Relaxed crystal structures

Mg2CoIr5B2 (P4/mbm), relaxed in r2SCAN:
{"group": "P4/mbm", "cell": {"a": 9.376, "c": 2.908}, "sites": [["Mg", "4g", 0.1764, 0.6764, 0], ["Co", "2a", 0, 0, 0], ["Ir", "2c", 0, 0.5, 0.5], ["Ir", "8j", 0.0713, 0.2144, 0.5], ["B", "4g", 0.3735, 0.8735, 0]]}

Mg2MnIr5B2 (P4/mbm), relaxed in r2SCAN:
{"group": "P4/mbm", "cell": {"a": 9.415, "c": 2.915}, "sites": [["Mg", "4g", 0.177, 0.677, 0], ["Mn", "2a", 0, 0, 0], ["Ir", "2c", 0, 0.5, 0.5], ["Ir", "8j", 0.0708, 0.2155, 0.5], ["B", "4g", 0.375, 0.875, 0]]}

PuIr3B2 (P6/mmm), relaxed in r2SCAN:
{"group": "P6/mmm", "cell": {"a": 5.68, "c": 2.893}, "sites": [["Pu", "1a", 0, 0, 0], ["Ir", "3g", 0.5, 0, 0.5], ["B", "2c", "1/3", "2/3", 0]]}

UIr2 (Fd-3m), relaxed in r2SCAN:
{"group": "Fd-3m", "origin": 2, "cell": {"a": 7.528}, "sites": [["U", "8a", 0.125, 0.125, 0.125], ["Ir", "16d", 0.5, 0.5, 0.5]]}

UIr (Cmcm), relaxed in r2SCAN:
{"group": "Cmcm", "cell": {"a": 3.835, "b": 10.896, "c": 4.059}, "sites": [["U", "4c", 0, 0.1355, 0.25], ["Ir", "4c", 0, 0.4022, 0.25]]}
